Relaxed structures: Fd-3m SrPd2(110) on C2/m Nb2Se(100)

3 cells of SrPd2(110) on 4 of Nb2Se(100), with [1-1-2] along [001]; the film is strained by +1.0% and −2.9% in the plane and +1.3% along its normal. The learned potential PET-MAD placed the film on the substrate, for up to three pairs of terminations. DFT then relaxed up to 6 Å on each side of the interface, with the rest of the substrate held and the rest of the film rigid, and the same atoms of each slab alone.

The interface (64 Nb, 60 Pd, 32 Se and 30 Sr atoms), relaxed in r2SCAN+rVV10:
186
Lattice="0 9.3116 0 -13.7055 0 0 0 0 40.32" pbc="T T F"
Se -11.992 2.308 7.056
Se -8.566 2.308 7.056
Se -5.139 2.308 7.056
Se -1.713 2.308 7.056
Nb -10.28 4.332 7.208
Nb -6.854 4.332 7.208
Nb -3.428 4.332 7.208
Nb -0.001 4.332 7.208
Nb -11.99 6.531 7.556
Nb -8.564 6.531 7.556
Nb -5.138 6.531 7.556
Nb -1.711 6.531 7.556
Se -10.279 8.538 7.92
Se -6.853 8.538 7.92
Se -3.427 8.538 7.92
Se 0 8.538 7.92
Nb -13.704 1.603 9.04
Nb -10.277 1.603 9.04
Nb -6.851 1.603 9.04
Nb -3.425 1.603 9.04
Nb -11.992 3.943 9.411
Nb -8.565 3.943 9.411
Nb -5.139 3.943 9.411
Nb -1.712 3.943 9.411
Nb -10.278 6.265 9.708
Nb -6.852 6.265 9.708
Nb -3.426 6.265 9.708
Nb 0.001 6.265 9.708
Nb -11.993 8.632 9.997
Nb -8.567 8.632 9.997
Nb -5.141 8.632 9.997
Nb -1.714 8.632 9.997
Se -11.992 1.712 11.048
Se -8.566 1.712 11.048
Se -5.139 1.712 11.048
Se -1.713 1.712 11.048
Nb -10.279 3.658 11.83
Nb -6.853 3.658 11.83
Nb -3.426 3.658 11.83
Nb 0 3.658 11.83
Nb -11.992 5.97 11.854
Nb -8.566 5.97 11.854
Nb -5.14 5.97 11.854
Nb -1.713 5.97 11.854
Se -10.279 7.956 11.981
Se -6.853 7.956 11.981
Se -3.426 7.956 11.981
Se 0 7.956 11.981
Se -10.279 1.972 14.09
Se -6.853 1.972 14.09
Se -3.426 1.972 14.09
Se 0 1.972 14.09
Nb -11.992 3.958 14.217
Nb -8.566 3.958 14.217
Nb -5.14 3.958 14.217
Nb -1.713 3.958 14.217
Nb -10.279 6.27 14.241
Nb -6.853 6.27 14.241
Nb -3.426 6.27 14.241
Nb 0 6.27 14.241
Se -11.992 8.232 14.965
Se -8.563 8.234 14.984
Se -5.112 8.229 14.968
Se -1.709 8.235 14.991
Nb -12.009 1.328 16.08
Nb -8.561 1.341 16.081
Nb -5.133 1.315 16.103
Nb -1.713 1.328 16.089
Nb -13.701 3.674 16.406
Nb -10.285 3.691 16.408
Nb -6.858 3.666 16.422
Nb -3.441 3.676 16.43
Nb -11.974 5.968 16.648
Nb -8.573 5.965 16.64
Nb -5.13 5.963 16.627
Nb -1.709 5.964 16.607
Nb -6.83 8.349 16.942
Nb -10.316 8.346 16.979
Nb -3.426 8.347 16.976
Nb -13.674 8.359 16.968
Se -10.292 1.415 18.126
Se -6.878 1.385 18.141
Se -3.433 1.403 18.131
Se -13.696 1.406 18.206
Nb -11.979 3.37 18.604
Nb -8.625 3.44 18.622
Nb -1.725 3.424 18.581
Nb -5.182 3.39 18.73
Nb -6.834 5.63 18.808
Nb -13.696 5.663 18.811
Se -8.541 7.78 18.827
Nb -3.426 5.673 18.856
Se -1.65 7.651 18.919
Se -11.974 7.727 18.955
Se -5.138 7.67 18.999
Nb -10.258 5.663 19.055
Pd -12.611 0.511 20.595
Pd -7.531 2.09 20.558
Pd -3.349 3.561 20.718
Pd -12.296 4.997 20.832
Pd -3.303 8.194 20.759
Pd -8.066 6.602 20.902
Sr -9.829 8.896 21.535
Sr -6.133 9.074 21.747
Sr -0.487 2.672 21.834
Sr -10.581 2.81 21.843
Sr -5.107 5.795 21.941
Sr -1.559 5.96 21.929
Pd -7.877 4.274 22.017
Pd -12.483 7.439 22.045
Pd -3.314 1.225 22.109
Pd -5.535 2.805 22.138
Pd -1.057 8.976 22.14
Pd -10.2 5.831 22.198
Pd -7.922 1.896 23.317
Pd -12.412 0.508 23.365
Pd -3.256 3.585 23.433
Pd -3.375 8.167 23.449
Pd -12.503 5.079 23.474
Pd -7.856 6.633 23.497
Sr -10.727 7.506 24.741
Pd -10.157 1.218 24.764
Sr -5.029 1.161 24.769
Sr -1.595 1.243 24.772
Pd -12.441 2.768 24.792
Sr -9.594 4.274 24.809
Sr -6.172 4.306 24.81
Pd -1.027 4.32 24.813
Pd -3.314 5.868 24.825
Pd -5.603 7.411 24.812
Sr -0.446 7.426 24.79
Pd -7.876 8.975 24.784
Pd -12.447 0.438 26.191
Pd -7.88 1.991 26.191
Pd -3.31 3.542 26.191
Pd -12.448 5.095 26.191
Pd -7.879 6.646 26.191
Pd -3.311 8.199 26.191
Pd -3.308 1.215 27.595
Sr -10.745 2.78 27.595
Pd -5.593 2.763 27.594
Sr -0.446 2.75 27.595
Pd -7.877 4.319 27.595
Pd -10.162 5.867 27.594
Sr -5.014 5.854 27.595
Sr -1.608 5.884 27.595
Pd -12.445 7.423 27.595
Sr -9.583 8.958 27.595
Sr -6.177 8.988 27.595
Pd -1.025 8.971 27.594
Pd -12.425 0.468 28.977
Pd -7.896 1.961 28.977
Pd -3.288 3.572 28.977
Pd -12.465 5.065 28.977
Pd -7.857 6.676 28.977
Pd -3.328 8.169 28.977
Sr -5.009 1.19 30.318
Sr -1.613 1.235 30.317
Sr -9.577 4.293 30.318
Sr -6.181 4.338 30.317
Sr -10.75 7.442 30.317
Sr -0.44 7.397 30.318
Pd -10.161 1.215 30.429
Pd -12.444 2.767 30.425
Pd -1.024 4.319 30.429
Pd -3.308 5.871 30.425
Pd -5.592 7.423 30.429
Pd -7.876 8.975 30.425
Pd -12.367 0.524 31.867
Pd -7.952 1.905 31.866
Pd -3.23 3.628 31.867
Pd -12.521 5.008 31.866
Pd -7.799 6.732 31.867
Pd -3.384 8.112 31.866
Pd -5.591 2.765 32.897
Pd -10.16 5.869 32.897
Pd -1.023 8.973 32.897
Pd -3.311 1.214 32.98
Pd -7.879 4.317 32.98
Pd -12.448 7.421 32.98
Sr -0.6 2.529 33.311
Sr -10.587 3.008 33.319
Sr -5.169 5.633 33.311
Sr -1.45 6.112 33.319
Sr -9.737 8.737 33.311
Sr -6.019 9.216 33.319

The strained slab of Fd-3m SrPd2(110) alone (60 Pd and 30 Sr atoms), relaxed in r2SCAN+rVV10:
90
Lattice="0 9.3116 0 -13.7055 0 0 0 0 25.6" pbc="T T F"
Pd -12.45 0.429 6.52
Pd -7.862 2.019 6.521
Pd -3.312 3.533 6.52
Pd -12.431 5.123 6.521
Pd -7.881 6.637 6.52
Pd -3.294 8.227 6.521
Sr -0.534 2.648 7.417
Sr -10.642 2.903 7.422
Sr -5.103 5.752 7.417
Sr -1.504 6.007 7.422
Sr -9.671 8.856 7.417
Sr -6.073 9.111 7.422
Pd -3.303 1.225 7.908
Pd -5.587 2.776 7.903
Pd -7.871 4.328 7.908
Pd -10.155 5.88 7.903
Pd -12.44 7.432 7.908
Pd -1.018 8.984 7.903
Pd -12.394 0.512 9.171
Pd -7.916 1.938 9.171
Pd -3.257 3.616 9.171
Pd -12.485 5.042 9.171
Pd -7.825 6.72 9.171
Pd -3.348 8.146 9.171
Pd -10.155 1.225 10.541
Sr -5.03 1.184 10.508
Sr -1.574 1.266 10.507
Sr -9.598 4.288 10.508
Pd -1.018 4.329 10.541
Sr -6.142 4.37 10.507
Pd -5.586 7.433 10.541
Sr -0.461 7.392 10.508
Sr -10.711 7.474 10.507
Pd -12.439 2.777 10.556
Pd -3.302 5.881 10.556
Pd -7.87 8.985 10.556
Pd -12.438 0.449 11.929
Pd -7.87 2.002 11.929
Pd -3.301 3.553 11.929
Pd -12.439 5.105 11.929
Pd -7.869 6.657 11.929
Pd -3.302 8.209 11.929
Pd -3.299 1.226 13.333
Sr -10.736 2.79 13.333
Pd -5.584 2.774 13.332
Sr -0.437 2.761 13.333
Pd -7.867 4.329 13.333
Pd -10.152 5.878 13.332
Sr -5.005 5.864 13.333
Sr -1.599 5.894 13.333
Pd -12.436 7.433 13.333
Sr -9.574 8.968 13.333
Sr -6.167 8.998 13.333
Pd -1.015 8.981 13.332
Pd -12.416 0.478 14.715
Pd -7.887 1.972 14.715
Pd -3.279 3.582 14.715
Pd -12.456 5.076 14.715
Pd -7.848 6.686 14.715
Pd -3.319 8.179 14.715
Sr -4.999 1.2 16.056
Sr -1.603 1.245 16.055
Sr -9.568 4.304 16.056
Sr -6.172 4.349 16.055
Sr -0.431 7.408 16.056
Sr -10.74 7.453 16.055
Pd -10.151 1.226 16.167
Pd -12.435 2.778 16.163
Pd -1.014 4.33 16.167
Pd -3.298 5.882 16.163
Pd -5.583 7.434 16.167
Pd -7.866 8.986 16.163
Pd -12.358 0.534 17.605
Pd -7.943 1.915 17.604
Pd -3.221 3.638 17.605
Pd -12.511 5.019 17.604
Pd -7.789 6.742 17.605
Pd -3.374 8.123 17.604
Pd -5.582 2.775 18.635
Pd -10.151 5.879 18.635
Pd -1.014 8.983 18.635
Pd -3.301 1.224 18.718
Pd -7.87 4.328 18.718
Pd -12.438 7.432 18.718
Sr -0.591 2.539 19.049
Sr -5.159 5.643 19.049
Sr -9.728 8.747 19.049
Sr -10.578 3.019 19.057
Sr -1.441 6.123 19.057
Sr -6.009 9.226 19.057

The interface (64 Nb, 60 Pd, 32 Se and 30 Sr atoms), relaxed in r2SCAN+rVV10:
186
Lattice="0 9.3116 0 -13.7055 0 0 0 0 40.32" pbc="T T F"
Se -11.992 2.308 6.671
Se -8.566 2.308 6.671
Se -5.139 2.308 6.671
Se -1.713 2.308 6.671
Nb -10.28 4.332 6.823
Nb -6.854 4.332 6.823
Nb -3.428 4.332 6.823
Nb -0.001 4.332 6.823
Nb -11.99 6.531 7.171
Nb -8.564 6.531 7.171
Nb -5.138 6.531 7.171
Nb -1.711 6.531 7.171
Se -10.279 8.538 7.535
Se -6.853 8.538 7.535
Se -3.427 8.538 7.535
Se 0 8.538 7.535
Nb -13.704 1.603 8.654
Nb -10.277 1.603 8.654
Nb -6.851 1.603 8.654
Nb -3.425 1.603 8.654
Nb -11.992 3.943 9.026
Nb -8.565 3.943 9.026
Nb -5.139 3.943 9.026
Nb -1.712 3.943 9.026
Nb -10.278 6.265 9.323
Nb -6.852 6.265 9.323
Nb -3.426 6.265 9.323
Nb 0.001 6.265 9.323
Nb -11.993 8.632 9.612
Nb -8.567 8.632 9.612
Nb -5.141 8.632 9.612
Nb -1.714 8.632 9.612
Se -11.992 1.712 10.663
Se -8.566 1.712 10.663
Se -5.139 1.712 10.663
Se -1.713 1.712 10.663
Nb -10.279 3.658 11.445
Nb -6.853 3.658 11.445
Nb -3.426 3.658 11.445
Nb 0 3.658 11.445
Nb -11.992 5.97 11.468
Nb -8.566 5.97 11.468
Nb -5.14 5.97 11.468
Nb -1.713 5.97 11.468
Se -10.279 7.956 11.596
Se -6.853 7.956 11.596
Se -3.426 7.956 11.596
Se 0 7.956 11.596
Se -10.279 1.972 13.705
Se -6.853 1.972 13.705
Se -3.426 1.972 13.705
Se 0 1.972 13.705
Nb -11.992 3.958 13.832
Nb -8.566 3.958 13.832
Nb -5.14 3.958 13.832
Nb -1.713 3.958 13.832
Nb -10.279 6.27 13.856
Nb -6.853 6.27 13.856
Nb -3.426 6.27 13.856
Nb 0 6.27 13.856
Se -11.986 8.218 14.604
Se -8.582 8.217 14.597
Se -5.153 8.219 14.606
Se -1.689 8.224 14.596
Nb -12.013 1.303 15.688
Nb -8.565 1.321 15.674
Nb -5.156 1.331 15.674
Nb -1.709 1.322 15.71
Nb -10.273 3.684 16.022
Nb -6.862 3.683 16.04
Nb -3.442 3.662 16.033
Nb -0.013 3.676 16.035
Nb -1.737 5.957 16.237
Nb -5.163 5.941 16.289
Nb -11.96 5.961 16.258
Nb -8.566 5.96 16.287
Nb -13.688 8.347 16.599
Nb -10.273 8.305 16.612
Nb -6.891 8.327 16.605
Nb -3.417 8.351 16.566
Se -10.284 1.389 17.709
Se -3.447 1.425 17.728
Se -6.866 1.404 17.753
Se -0.004 1.407 17.751
Nb -11.964 3.411 18.206
Nb -8.591 3.39 18.197
Nb -5.2 3.377 18.323
Nb -1.771 3.391 18.316
Nb -3.472 5.627 18.45
Nb -0.018 5.676 18.368
Se -5.123 7.81 18.406
Nb -10.187 5.62 18.583
Se -11.976 7.654 18.584
Se -8.562 7.674 18.614
Se -1.713 7.67 18.605
Nb -6.848 5.623 18.752
Pd -9.7 0.991 20.091
Pd -0.103 3.877 20.292
Pd -4.874 6.865 20.546
Sr -3.065 0.335 20.724
Pd -5.016 4.239 20.764
Sr -6.833 9.197 20.927
Pd -2.586 3.211 21.153
Pd -9.487 7.742 21.311
Sr -7.812 3.198 21.384
Sr -12.249 6.383 21.436
Pd -0.376 1.484 21.508
Sr -11.221 3.051 21.504
Pd -7.296 6.085 21.459
Sr -2.062 6.177 21.478
Pd -11.816 0.003 21.587
Pd -4.966 2.303 22.663
Pd -9.464 0.766 22.795
Pd -9.575 5.453 22.831
Pd -0.429 8.484 22.84
Pd -0.432 3.838 22.907
Pd -5.034 6.841 23.034
Sr -2.185 1.414 24.058
Pd -7.221 1.54 24.122
Sr -7.817 7.813 24.125
Pd -4.971 9.287 24.093
Sr -12.444 1.531 24.246
Pd -9.529 3.095 24.194
Pd -11.837 4.639 24.218
Sr -6.698 4.59 24.233
Sr -3.291 4.569 24.194
Pd -0.413 6.172 24.227
Pd -2.716 7.691 24.191
Sr -11.218 7.761 24.238
Pd -9.527 0.766 25.588
Pd -4.969 2.28 25.552
Pd -0.431 3.849 25.622
Pd -9.546 5.416 25.598
Pd -0.44 8.499 25.612
Pd -4.98 7.004 25.671
Pd -0.417 1.528 26.981
Sr -11.26 3.063 26.981
Sr -7.854 3.092 26.981
Pd -2.702 3.076 26.98
Pd -4.985 4.631 26.981
Sr -12.422 6.196 26.981
Pd -7.27 6.179 26.98
Sr -2.123 6.166 26.981
Pd -9.554 7.735 26.981
Pd -11.839 9.283 26.98
Sr -6.692 9.27 26.981
Sr -3.285 9.3 26.981
Pd -9.557 0.752 28.383
Pd -4.988 2.303 28.383
Pd -0.42 3.855 28.383
Pd -9.556 5.407 28.383
Pd -4.988 6.959 28.383
Pd -0.419 8.511 28.383
Pd -7.264 1.533 29.8
Sr -2.139 1.486 29.763
Sr -12.418 1.552 29.755
Pd -9.552 3.092 29.788
Pd -11.832 4.637 29.8
Sr -6.707 4.59 29.763
Sr -3.281 4.656 29.755
Pd -0.415 6.195 29.788
Sr -11.276 7.694 29.763
Pd -2.695 7.741 29.8
Sr -7.85 7.76 29.755
Pd -4.983 9.299 29.788
Pd -9.53 0.785 31.108
Pd -0.393 3.889 31.108
Pd -4.962 6.993 31.108
Pd -5.049 2.23 31.235
Pd -9.617 5.333 31.235
Pd -0.48 8.437 31.235
Pd -0.445 1.493 32.409
Pd -2.725 3.081 32.359
Pd -5.013 4.597 32.409
Pd -7.293 6.185 32.359
Pd -9.582 7.701 32.409
Pd -11.862 9.289 32.359
Sr -3.196 0.197 32.819
Sr -11.43 2.916 32.806
Sr -7.765 3.301 32.819
Sr -2.293 6.02 32.806
Sr -12.333 6.405 32.819
Sr -6.862 9.124 32.806
Pd -9.567 0.784 33.738
Pd -0.43 3.888 33.738
Pd -4.998 6.992 33.738

The strained slab of Fd-3m SrPd2(110) alone (60 Pd and 30 Sr atoms), relaxed in r2SCAN+rVV10:
90
Lattice="0 9.3116 0 -13.7055 0 0 0 0 26.88" pbc="T T F"
Pd -9.606 0.822 6.665
Pd -0.47 3.927 6.665
Pd -5.038 7.031 6.665
Sr -3.258 0.203 7.619
Sr -11.468 2.949 7.639
Sr -7.826 3.306 7.62
Sr -2.33 6.055 7.639
Sr -12.397 6.409 7.624
Sr -6.898 9.159 7.643
Pd -0.485 1.524 8.009
Pd -5.053 4.628 8.009
Pd -9.622 7.732 8.009
Pd -11.903 0.001 8.064
Pd -2.766 3.106 8.064
Pd -7.334 6.209 8.064
Pd -5.111 2.248 9.197
Pd -9.679 5.351 9.197
Pd -0.543 8.455 9.198
Pd -9.564 0.812 9.296
Pd -0.426 3.916 9.296
Pd -4.995 7.02 9.296
Pd -7.324 1.543 10.621
Sr -2.193 1.499 10.649
Pd -9.613 3.1 10.626
Pd -11.893 4.647 10.621
Sr -6.76 4.603 10.649
Pd -0.476 6.204 10.627
Sr -11.329 7.708 10.649
Pd -2.756 7.751 10.621
Pd -5.045 9.308 10.626
Sr -12.466 1.564 10.66
Sr -3.328 4.668 10.66
Sr -7.897 7.771 10.661
Pd -9.614 0.774 12.05
Pd -5.045 2.304 12.04
Pd -0.477 3.877 12.05
Pd -9.613 5.408 12.04
Pd -5.046 6.981 12.05
Pd -0.476 8.512 12.04
Sr -3.341 0.004 13.43
Pd -0.472 1.543 13.43
Sr -11.316 3.078 13.429
Sr -7.909 3.107 13.43
Pd -2.757 3.091 13.429
Pd -5.041 4.646 13.43
Sr -12.478 6.211 13.43
Pd -7.326 6.195 13.429
Sr -2.179 6.182 13.429
Pd -9.609 7.75 13.43
Pd -11.894 9.299 13.429
Sr -6.747 9.286 13.429
Pd -9.612 0.767 14.832
Pd -5.043 2.318 14.832
Pd -0.475 3.871 14.832
Pd -9.612 5.422 14.832
Pd -5.044 6.974 14.832
Pd -0.475 8.526 14.832
Pd -5.039 0.003 16.237
Pd -7.319 1.548 16.249
Sr -2.194 1.502 16.211
Sr -12.474 1.568 16.204
Pd -9.607 3.107 16.237
Sr -6.763 4.605 16.211
Pd -11.888 4.652 16.249
Sr -3.337 4.671 16.204
Pd -0.47 6.211 16.237
Sr -11.331 7.709 16.211
Sr -7.905 7.775 16.204
Pd -2.751 7.756 16.249
Pd -9.586 0.8 17.556
Pd -0.449 3.904 17.556
Pd -5.017 7.008 17.556
Pd -5.104 2.245 17.684
Pd -9.673 5.349 17.684
Pd -0.536 8.453 17.684
Pd -2.78 3.096 18.807
Pd -7.349 6.2 18.807
Pd -11.917 9.304 18.807
Pd -0.5 1.508 18.858
Pd -5.069 4.612 18.858
Pd -9.637 7.716 18.858
Sr -3.252 0.212 19.267
Sr -11.486 2.931 19.255
Sr -7.82 3.316 19.267
Sr -2.349 6.035 19.255
Sr -12.389 6.42 19.267
Sr -6.917 9.139 19.255
Pd -9.622 0.799 20.186
Pd -0.485 3.903 20.186
Pd -5.054 7.007 20.186

The interface (64 Nb, 60 Pd, 32 Se and 30 Sr atoms), relaxed in r2SCAN+rVV10:
186
Lattice="0 9.3116 0 -13.7055 0 0 0 0 40.32" pbc="T T F"
Se -11.992 2.308 6.863
Se -8.566 2.308 6.863
Se -5.139 2.308 6.863
Se -1.713 2.308 6.863
Nb -10.28 4.332 7.015
Nb -6.854 4.332 7.015
Nb -3.428 4.332 7.015
Nb -0.001 4.332 7.015
Nb -11.99 6.531 7.363
Nb -8.564 6.531 7.363
Nb -5.138 6.531 7.363
Nb -1.711 6.531 7.363
Se -10.279 8.538 7.727
Se -6.853 8.538 7.727
Se -3.427 8.538 7.727
Se 0 8.538 7.727
Nb -13.704 1.603 8.847
Nb -10.277 1.603 8.847
Nb -6.851 1.603 8.847
Nb -3.425 1.603 8.847
Nb -11.992 3.943 9.218
Nb -8.565 3.943 9.218
Nb -5.139 3.943 9.218
Nb -1.712 3.943 9.218
Nb -10.278 6.265 9.515
Nb -6.852 6.265 9.515
Nb -3.426 6.265 9.515
Nb 0.001 6.265 9.515
Nb -11.993 8.632 9.804
Nb -8.567 8.632 9.804
Nb -5.141 8.632 9.804
Nb -1.714 8.632 9.804
Se -11.992 1.712 10.855
Se -8.566 1.712 10.855
Se -5.139 1.712 10.855
Se -1.713 1.712 10.855
Nb -10.279 3.658 11.637
Nb -6.853 3.658 11.637
Nb -3.426 3.658 11.637
Nb 0 3.658 11.637
Nb -11.992 5.97 11.661
Nb -8.566 5.97 11.661
Nb -5.14 5.97 11.661
Nb -1.713 5.97 11.661
Se -10.279 7.956 11.788
Se -6.853 7.956 11.788
Se -3.426 7.956 11.788
Se 0 7.956 11.788
Se -10.279 1.972 13.897
Se -6.853 1.972 13.897
Se -3.426 1.972 13.897
Se 0 1.972 13.897
Nb -11.992 3.958 14.025
Nb -8.566 3.958 14.025
Nb -5.14 3.958 14.025
Nb -1.713 3.958 14.025
Nb -10.279 6.27 14.048
Nb -6.853 6.27 14.048
Nb -3.426 6.27 14.048
Nb 0 6.27 14.048
Se -11.99 8.232 14.811
Se -8.574 8.22 14.818
Se -5.133 8.213 14.813
Se -1.703 8.231 14.797
Nb -11.97 1.337 15.891
Nb -8.556 1.324 15.911
Nb -5.126 1.31 15.918
Nb -1.711 1.316 15.878
Nb -10.256 3.685 16.22
Nb -6.843 3.653 16.245
Nb -3.424 3.661 16.198
Nb 0 3.704 16.186
Nb -5.14 5.945 16.442
Nb -1.694 5.974 16.437
Nb -8.579 5.948 16.468
Nb -11.984 5.98 16.458
Nb -13.702 8.325 16.809
Nb -10.273 8.338 16.824
Nb -3.404 8.335 16.8
Nb -6.861 8.351 16.803
Se -13.704 1.4 17.944
Se -6.826 1.439 17.92
Se -10.264 1.419 17.998
Se -3.402 1.374 17.98
Nb -1.69 3.425 18.271
Nb -12.006 3.456 18.25
Nb -6.922 5.595 18.538
Nb -3.416 5.634 18.528
Nb -8.56 3.376 18.588
Nb -5.01 3.364 18.61
Se -12.011 7.67 18.749
Nb -13.671 5.64 18.829
Se -5.11 7.65 18.815
Se -8.515 7.737 18.834
Se -1.686 7.715 18.801
Nb -10.238 5.657 18.853
Sr -6.689 0.271 20.792
Pd -4.024 1.737 20.911
Pd -6.427 3.311 20.855
Pd -8.699 4.802 20.945
Sr -10.378 9.159 20.924
Pd -13.21 7.783 21.2
Pd -1.78 0.034 21.292
Sr -1.212 2.986 21.286
Sr -11.419 3.224 21.301
Pd -11.034 6.17 21.332
Sr -5.796 6.19 21.414
Sr -2.304 6.332 21.434
Pd -8.63 2.423 22.404
Pd -4.134 3.889 22.543
Pd -13.159 0.805 22.583
Pd -13.316 5.456 22.586
Pd -8.68 6.996 22.569
Pd -4.109 8.706 22.559
Pd -8.62 0.086 23.8
Pd -10.888 1.614 23.894
Sr -5.822 1.586 23.855
Pd -6.386 7.839 23.905
Sr -2.421 1.612 24.003
Pd -13.208 3.151 23.961
Sr -10.352 4.717 24.035
Sr -6.983 4.685 24.011
Pd -1.831 4.674 23.993
Pd -4.094 6.279 23.963
Sr -11.484 7.873 23.954
Sr -1.174 7.856 24.035
Pd -8.637 2.376 25.295
Pd -4.121 3.933 25.332
Pd -13.221 5.494 25.347
Pd -8.648 7.089 25.332
Pd -4.101 8.602 25.343
Pd -13.183 0.854 25.363
Sr -10.357 0.052 26.732
Sr -6.951 0.082 26.733
Pd -1.799 0.065 26.732
Pd -4.082 1.621 26.732
Sr -11.519 3.186 26.733
Pd -6.367 3.169 26.732
Sr -1.22 3.156 26.732
Pd -8.651 4.725 26.732
Pd -10.936 6.273 26.732
Sr -5.789 6.26 26.732
Sr -2.382 6.29 26.733
Pd -13.219 7.829 26.732
Pd -13.222 0.845 28.134
Pd -8.653 2.396 28.135
Pd -4.085 3.949 28.134
Pd -13.222 5.5 28.135
Pd -8.654 7.053 28.134
Pd -4.085 8.604 28.135
Pd -8.653 0.069 29.513
Pd -10.937 1.62 29.534
Sr -5.815 1.574 29.539
Sr -2.361 1.666 29.539
Pd -13.221 3.173 29.513
Sr -10.383 4.678 29.539
Pd -1.8 4.724 29.534
Sr -6.929 4.77 29.539
Pd -4.084 6.277 29.513
Pd -6.369 7.828 29.534
Sr -1.246 7.782 29.539
Sr -11.498 7.874 29.539
Pd -13.194 0.896 30.874
Pd -8.68 2.346 30.874
Pd -4.057 4 30.874
Pd -13.249 5.45 30.874
Pd -8.625 7.104 30.874
Pd -4.112 8.553 30.874
Pd -1.8 0.066 32.127
Pd -4.085 1.621 32.126
Pd -6.369 3.17 32.127
Pd -8.653 4.724 32.126
Pd -10.937 6.274 32.127
Pd -13.222 7.828 32.126
Sr -6.84 0.214 32.673
Sr -1.335 3.025 32.676
Sr -11.409 3.317 32.673
Sr -5.904 6.129 32.676
Sr -2.272 6.421 32.673
Sr -10.472 9.233 32.676
Pd -13.246 0.818 33.521
Pd -8.638 2.42 33.518
Pd -4.109 3.922 33.521
Pd -13.207 5.524 33.518
Pd -8.677 7.026 33.521
Pd -4.07 8.627 33.518

The strained slab of Fd-3m SrPd2(110) alone (60 Pd and 30 Sr atoms), relaxed in r2SCAN+rVV10:
90
Lattice="0 9.3116 0 -13.7055 0 0 0 0 25.6" pbc="T T F"
Sr -6.728 0.32 6.543
Sr -11.296 3.424 6.543
Sr -2.159 6.528 6.543
Sr -1.309 2.944 6.552
Sr -5.878 6.048 6.552
Sr -10.447 9.152 6.552
Pd -4.02 1.629 6.884
Pd -8.588 4.733 6.884
Pd -13.157 7.836 6.884
Pd -1.732 0.076 6.967
Pd -6.301 3.18 6.967
Pd -10.869 6.284 6.967
Pd -13.076 0.94 7.994
Pd -8.662 2.319 7.995
Pd -3.939 4.044 7.994
Pd -13.231 5.423 7.995
Pd -8.507 7.148 7.994
Pd -4.094 8.527 7.995
Pd -8.585 0.079 9.437
Pd -10.87 1.63 9.433
Pd -13.153 3.182 9.437
Pd -1.733 4.734 9.433
Pd -4.016 6.286 9.437
Pd -6.301 7.838 9.433
Sr -5.718 1.605 9.546
Sr -2.322 1.65 9.547
Sr -10.287 4.708 9.546
Sr -6.891 4.754 9.547
Sr -1.15 7.812 9.546
Sr -11.459 7.858 9.547
Pd -13.136 0.88 10.883
Pd -8.603 2.379 10.882
Pd -3.999 3.984 10.883
Pd -13.172 5.483 10.882
Pd -8.568 7.088 10.883
Pd -4.035 8.587 10.882
Sr -10.291 0.061 12.268
Sr -6.885 0.091 12.269
Pd -1.733 0.074 12.268
Pd -4.017 1.63 12.268
Sr -11.454 3.195 12.269
Pd -6.302 3.178 12.268
Sr -1.155 3.165 12.268
Pd -8.585 4.734 12.268
Pd -10.87 6.282 12.268
Sr -5.723 6.269 12.268
Sr -2.317 6.299 12.269
Pd -13.154 7.838 12.268
Pd -13.157 0.854 13.671
Pd -8.587 2.405 13.671
Pd -4.02 3.958 13.671
Pd -13.156 5.509 13.671
Pd -8.588 7.062 13.671
Pd -4.019 8.613 13.671
Pd -8.587 0.078 15.049
Pd -13.155 3.182 15.049
Pd -4.018 6.286 15.049
Pd -10.872 1.629 15.07
Sr -5.749 1.584 15.075
Sr -2.295 1.675 15.075
Sr -10.317 4.688 15.075
Pd -1.735 4.733 15.07
Sr -6.863 4.779 15.075
Pd -6.303 7.837 15.07
Sr -1.18 7.791 15.075
Sr -11.432 7.883 15.075
Pd -13.128 0.905 16.41
Pd -8.614 2.355 16.41
Pd -3.991 4.009 16.41
Pd -13.183 5.459 16.41
Pd -8.559 7.113 16.41
Pd -4.046 8.563 16.41
Pd -1.734 0.075 17.663
Pd -4.019 1.63 17.662
Pd -6.303 3.179 17.663
Pd -8.588 4.734 17.662
Pd -10.871 6.283 17.663
Pd -13.156 7.837 17.662
Sr -6.775 0.223 18.209
Sr -1.27 3.034 18.212
Sr -11.343 3.327 18.209
Sr -5.838 6.138 18.212
Sr -2.206 6.431 18.209
Sr -10.407 9.242 18.212
Pd -13.18 0.827 19.057
Pd -8.572 2.429 19.054
Pd -4.043 3.931 19.057
Pd -13.141 5.533 19.054
Pd -8.612 7.035 19.057
Pd -4.004 8.637 19.054
